Relaxed structures from a DFT study of N on O's site next to N on O's site in HfO2 (P21/c); at a 3-fold site of O

They can include metastable forms, forms that only their symmetry keeps from distorting, and reference structures, such as a clean host or a free molecule. Many lattices were held, and may come from another functional. Learned potentials proposed many of the starting structures, and made any amorphous part.

A supercell with the defect (32 Hf, 2 N and 62 O atoms, charge +3, net moment 1 μB), relaxed in r2SCAN:
96
Lattice="1.7293 0 -10.4475 9.3624 0 5.2101 -5.1136 -10.3633 0.0068" pbc="T T T"
Hf -2.852 -10.2 -8.836
O -0.798 -6.192 -8.612
O 1.064 -8.982 -7.901
O 1.037 -3.842 -7.932
O 1.601 -6.472 -7.738
O 1.518 -1.342 -7.692
O -1.746 -9.505 -7.185
O 3.36 -4.309 -7.008
Hf 5.083 -5.362 -6.776
Hf -0.019 -5.413 -6.741
Hf 5.122 -0.124 -6.622
Hf 2.222 -7.959 -6.297
Hf 2.181 -2.812 -6.275
Hf 7.268 -2.814 -6.342
O 3.954 -6.911 -6.066
O 3.907 -1.672 -6.106
O -1.204 -6.91 -6.003
O 5.713 -3.919 -5.356
O 0.642 -9.095 -5.294
O 5.859 -9.053 -5.281
O 0.611 -3.94 -5.31
O 1.118 -6.443 -5.112
O 6.263 -6.447 -5.149
O 1.093 -1.263 -5.089
O 6.234 -1.241 -5.125
O -2.152 -8.686 -4.452
O 8.02 -3.49 -4.455
O 2.951 -8.622 -4.411
O 2.92 -3.428 -4.399
Hf 9.711 -2.431 -4.166
Hf -0.456 -7.552 -4.119
Hf 4.635 -7.497 -4.148
Hf -0.467 -2.4 -4.119
Hf 4.659 -2.381 -4.147
Hf -3.357 -10.157 -3.685
Hf 1.79 -10.151 -3.684
Hf 1.733 -4.955 -3.684
Hf 6.874 -5 -3.708
O -1.667 -6.106 -3.357
O 3.478 -6.004 -3.443
O 3.498 -0.848 -3.441
O 8.638 -0.846 -3.433
O 0.202 -9.029 -2.723
O 5.191 -8.997 -2.687
O 0.156 -3.858 -2.696
O 5.31 -3.858 -2.74
O 0.668 -6.51 -2.495
O 5.79 -6.528 -2.53
O 0.665 -1.336 -2.487
O 5.809 -1.347 -2.534
O -2.614 -9.468 -1.781
O 2.468 -9.538 -1.768
O 2.472 -4.327 -1.756
O 7.633 -4.335 -1.84
Hf 4.216 -5.398 -1.551
Hf 4.26 -0.201 -1.57
Hf -0.911 -5.407 -1.504
Hf 9.281 -0.228 -1.462
Hf 1.338 -7.983 -1.108
Hf 6.439 -7.976 -1.076
Hf 1.309 -2.791 -1.092
Hf 6.459 -2.821 -1.129
O 3.076 -1.751 -0.872
O 3.074 -6.937 -0.849
O 8.163 -1.762 -0.816
O -2.097 -6.977 -0.698
O -0.2 -9.088 -0.112
O 4.873 -9.108 -0.095
O -0.232 -3.926 -0.094
O 4.853 -3.91 -0.123
O 0.276 -6.405 0.113
O 5.376 -6.428 0.075
O 0.164 -1.249 0.114
O 5.4 -1.249 0.073
N -2.578 -9.478 0.822
O 2.051 -8.603 0.835
O 7.175 -3.479 0.786
O 2.024 -3.252 0.904
Hf 3.88 -2.446 0.976
Hf -1.148 -7.49 1.109
Hf 3.777 -7.545 1.051
N 2.761 -0.245 1.057
Hf 0.902 -10.133 1.517
Hf 6.031 -4.978 1.51
Hf 0.923 -4.895 1.537
O 2.653 -5.96 1.742
O 7.707 -0.877 1.8
O 4.413 -9.024 2.497
O 4.467 -3.844 2.468
O 4.918 -6.522 2.673
O 4.687 -1.295 2.658
O 1.619 -9.519 3.439
O 6.727 -4.346 3.43
Hf 8.449 -0.227 3.675
Hf 5.524 -7.92 4.008
O 7.253 -1.742 4.373

A supercell with the defect (32 Hf, 2 N and 62 O atoms, charge +3, net moment 1 μB), relaxed in HSE06:
96
Lattice="1.7293 0 -10.4475 9.3624 0 5.2101 -5.1136 -10.3633 0.0068" pbc="T T T"
Hf -2.857 -10.199 -8.831
O -0.8 -6.197 -8.598
O 1.075 -8.981 -7.905
O 1.048 -3.839 -7.937
O 1.592 -6.468 -7.731
O 1.512 -1.333 -7.683
O -1.745 -9.503 -7.188
O 3.37 -4.29 -7.023
Hf 5.078 -5.361 -6.778
Hf -0.024 -5.412 -6.741
Hf 5.118 -0.126 -6.613
Hf 2.226 -7.96 -6.295
Hf 2.184 -2.811 -6.272
Hf 7.271 -2.818 -6.343
O 3.9 -1.661 -6.088
O -1.215 -6.893 -5.986
O 3.943 -6.893 -6.05
O 5.722 -3.915 -5.366
O 0.651 -9.093 -5.3
O 5.876 -9.051 -5.282
O 0.621 -3.938 -5.316
O 1.107 -6.446 -5.105
O 6.253 -6.446 -5.147
O 1.081 -1.265 -5.08
O 6.223 -1.241 -5.119
O -2.143 -8.699 -4.466
O 8.031 -3.508 -4.477
O 2.965 -8.64 -4.43
O 2.929 -3.441 -4.413
Hf 9.705 -2.432 -4.168
Hf -0.46 -7.553 -4.117
Hf 4.633 -7.496 -4.15
Hf -0.473 -2.4 -4.117
Hf 4.656 -2.382 -4.146
Hf -3.353 -10.156 -3.683
Hf 1.795 -10.151 -3.682
Hf 1.736 -4.956 -3.685
Hf 6.88 -5.001 -3.71
O 3.469 -6.021 -3.429
O 3.49 -0.858 -3.43
O 8.625 -0.866 -3.412
O -1.677 -6.125 -3.338
O 0.212 -9.032 -2.728
O 5.195 -8.999 -2.692
O 0.166 -3.862 -2.702
O 5.322 -3.862 -2.749
O 0.657 -6.51 -2.488
O 5.784 -6.528 -2.528
O 0.654 -1.335 -2.478
O 5.8 -1.347 -2.529
O 7.646 -4.317 -1.861
O -2.609 -9.457 -1.793
O 2.479 -9.522 -1.784
O 2.48 -4.318 -1.774
Hf 4.212 -5.401 -1.555
Hf 4.253 -0.204 -1.572
Hf -0.912 -5.408 -1.504
Hf 9.276 -0.228 -1.459
Hf 1.339 -7.986 -1.107
Hf 6.443 -7.976 -1.073
Hf 1.319 -2.792 -1.094
Hf 6.465 -2.821 -1.132
O 3.077 -1.748 -0.867
O 3.063 -6.922 -0.834
O 8.15 -1.744 -0.795
O -2.105 -6.969 -0.683
O -0.194 -9.087 -0.114
O 4.883 -9.107 -0.1
O -0.221 -3.923 -0.1
O 4.865 -3.909 -0.133
O 0.266 -6.404 0.122
O 5.367 -6.432 0.079
O 5.395 -1.251 0.079
O 0.15 -1.249 0.125
N -2.577 -9.479 0.837
O 2.062 -8.623 0.816
O 7.187 -3.5 0.766
O 2.039 -3.269 0.885
Hf 3.772 -7.544 1.049
Hf 3.889 -2.455 0.966
Hf -1.148 -7.483 1.113
N 2.754 -0.239 1.06
Hf 0.904 -10.131 1.517
Hf 6.04 -4.981 1.509
Hf 0.926 -4.891 1.538
O 2.641 -5.977 1.76
O 7.692 -0.897 1.821
O 4.422 -9.024 2.492
O 4.482 -3.849 2.458
O 4.909 -6.521 2.677
O 4.665 -1.297 2.66
O 1.631 -9.501 3.421
O 6.741 -4.331 3.411
Hf 8.443 -0.231 3.675
Hf 5.525 -7.917 4.001
O 7.238 -1.725 4.392

A supercell with the defect (32 Hf, 2 N and 62 O atoms, charge +3, net moment 1 μB), relaxed in PBEsol:
96
Lattice="1.7293 0 -10.4475 9.3624 0 5.2101 -5.1136 -10.3633 0.0068" pbc="T T T"
Hf -2.846 -10.198 -8.839
O -0.799 -6.188 -8.613
O 1.062 -8.985 -7.899
O 1.04 -3.841 -7.93
O 1.6 -6.475 -7.737
O 1.519 -1.344 -7.695
O -1.741 -9.507 -7.187
O 3.366 -4.305 -7.011
Hf 5.086 -5.367 -6.776
Hf -0.017 -5.417 -6.742
Hf 5.126 -0.129 -6.621
Hf 2.22 -7.963 -6.296
Hf 2.18 -2.817 -6.275
Hf 7.267 -2.818 -6.341
O 3.95 -6.908 -6.063
O 3.905 -1.671 -6.098
O -1.205 -6.911 -6.004
O 5.715 -3.919 -5.353
O 0.643 -9.095 -5.291
O 5.861 -9.055 -5.283
O 0.612 -3.94 -5.309
O 6.261 -6.446 -5.152
O 1.115 -6.443 -5.112
O 1.093 -1.261 -5.091
O 6.235 -1.241 -5.124
O -2.151 -8.686 -4.453
O 8.023 -3.488 -4.456
O 2.955 -8.623 -4.413
O 2.923 -3.43 -4.401
Hf 9.714 -2.425 -4.164
Hf -0.456 -7.547 -4.118
Hf 4.637 -7.492 -4.148
Hf -0.464 -2.394 -4.119
Hf 4.661 -2.375 -4.146
Hf -3.36 -10.153 -3.686
Hf 1.788 -10.145 -3.683
Hf 1.73 -4.95 -3.684
Hf 6.872 -4.994 -3.709
O -1.671 -6.105 -3.357
O 3.475 -6.005 -3.441
O 3.494 -0.848 -3.436
O 8.638 -0.844 -3.431
O 0.202 -9.027 -2.72
O 5.195 -8.994 -2.687
O 0.154 -3.858 -2.693
O 5.311 -3.856 -2.738
O 0.665 -6.51 -2.495
O 5.79 -6.527 -2.531
O 0.664 -1.337 -2.491
O 5.808 -1.347 -2.535
O -2.613 -9.468 -1.779
O 2.472 -9.535 -1.771
O 2.476 -4.323 -1.763
O 7.636 -4.333 -1.842
Hf 4.218 -5.401 -1.551
Hf 4.262 -0.204 -1.569
Hf -0.913 -5.414 -1.503
Hf 9.286 -0.232 -1.464
Hf 1.334 -7.987 -1.107
Hf 6.438 -7.981 -1.078
Hf 1.303 -2.798 -1.094
Hf 6.456 -2.825 -1.129
O 3.068 -1.745 -0.869
O 3.068 -6.933 -0.847
O 8.161 -1.76 -0.814
O -2.101 -6.978 -0.697
O -0.203 -9.09 -0.109
O 4.875 -9.108 -0.097
O -0.235 -3.928 -0.094
O 4.853 -3.907 -0.122
O 0.273 -6.406 0.113
O 5.375 -6.427 0.071
O 0.166 -1.251 0.111
O 5.4 -1.247 0.07
N -2.565 -9.487 0.822
O 2.053 -8.605 0.83
O 7.177 -3.478 0.784
O 2.026 -3.262 0.895
Hf 3.778 -7.54 1.049
Hf 3.877 -2.436 0.977
Hf -1.152 -7.491 1.111
N 2.767 -0.265 1.053
Hf 0.899 -10.129 1.517
Hf 6.027 -4.97 1.508
Hf 0.92 -4.894 1.536
O 2.649 -5.965 1.747
O 7.703 -0.879 1.802
O 4.413 -9.024 2.494
O 4.465 -3.842 2.469
O 4.917 -6.523 2.669
O 4.689 -1.296 2.66
O 1.621 -9.517 3.435
O 6.727 -4.346 3.428
Hf 8.451 -0.232 3.675
Hf 5.52 -7.925 4.007
O 7.252 -1.741 4.377

A supercell with the defect (32 Hf, 2 N and 62 O atoms, charge +3, net moment 1 μB), relaxed in RPBE:
96
Lattice="1.7293 0 -10.4475 9.3624 0 5.2101 -5.1136 -10.3633 0.0068" pbc="T T T"
Hf 0.355 -2.431 -9.375
Hf -2.852 -10.202 -8.836
O -0.794 -6.183 -8.635
O 1.044 -8.979 -7.896
O 1.022 -3.845 -7.924
O 1.62 -6.475 -7.747
O 1.529 -1.355 -7.697
O -1.751 -9.515 -7.177
O 3.342 -4.346 -6.975
Hf 5.091 -5.365 -6.775
Hf -0.015 -5.415 -6.743
Hf 5.122 -0.126 -6.627
Hf 2.219 -7.958 -6.298
Hf 2.18 -2.817 -6.274
Hf 7.265 -2.81 -6.341
O 3.983 -6.953 -6.106
O 3.922 -1.697 -6.134
O -1.183 -6.941 -6.031
O 0.63 -9.099 -5.285
O 5.843 -9.056 -5.278
O 0.596 -3.945 -5.3
O 5.7 -3.927 -5.345
O 6.281 -6.448 -5.153
O 1.133 -6.438 -5.121
O 1.109 -1.26 -5.098
O 6.251 -1.241 -5.132
O -2.168 -8.662 -4.428
O 2.927 -8.584 -4.377
O 7.999 -3.455 -4.419
O 2.901 -3.398 -4.367
Hf -0.453 -7.55 -4.12
Hf 4.637 -7.496 -4.148
Hf -0.463 -2.397 -4.119
Hf 4.663 -2.381 -4.147
Hf -3.361 -10.158 -3.685
Hf 1.789 -10.151 -3.685
Hf 1.729 -4.954 -3.681
Hf 6.87 -4.999 -3.705
O 3.5 -5.967 -3.477
O 3.517 -0.821 -3.47
O 8.67 -0.802 -3.473
O -1.649 -6.073 -3.388
O 0.192 -9.023 -2.717
O 5.181 -8.991 -2.677
O 0.14 -3.852 -2.685
O 5.295 -3.853 -2.728
O 0.681 -6.512 -2.503
O 5.803 -6.532 -2.537
O 5.824 -1.352 -2.542
O 0.68 -1.337 -2.495
O -2.623 -9.487 -1.764
O 7.611 -4.367 -1.805
O 2.443 -9.576 -1.732
O 2.451 -4.357 -1.719
Hf 4.267 -0.201 -1.572
Hf -0.912 -5.406 -1.505
Hf 4.218 -5.396 -1.549
Hf 9.285 -0.23 -1.463
Hf 1.336 -7.981 -1.108
Hf 6.436 -7.975 -1.076
Hf 1.302 -2.788 -1.089
Hf 6.453 -2.822 -1.125
O 3.099 -6.975 -0.885
O 3.088 -1.772 -0.897
O 8.189 -1.8 -0.853
O -2.083 -6.993 -0.722
O -0.209 -9.093 -0.11
O 4.86 -9.112 -0.086
O -0.246 -3.93 -0.085
O 4.837 -3.914 -0.112
O 0.29 -6.4 0.103
O 5.391 -6.422 0.067
O 0.179 -1.245 0.102
O 5.411 -1.245 0.067
N -2.58 -9.474 0.815
O 7.151 -3.439 0.824
O 2.022 -8.559 0.876
O 1.995 -3.207 0.945
Hf 3.869 -2.437 0.983
N 2.759 -0.253 1.047
Hf -1.146 -7.493 1.104
Hf 3.779 -7.545 1.05
Hf 0.897 -10.135 1.518
Hf 6.022 -4.972 1.51
Hf 0.926 -4.895 1.535
O 2.683 -5.918 1.702
O 7.734 -0.835 1.762
O 4.397 -9.022 2.504
O 4.449 -3.834 2.48
O 4.703 -1.291 2.65
O 4.932 -6.527 2.663
O 1.586 -9.562 3.477
O 6.7 -4.379 3.465
Hf 8.452 -0.222 3.676
Hf 5.523 -7.926 4.012
O 7.279 -1.779 4.336
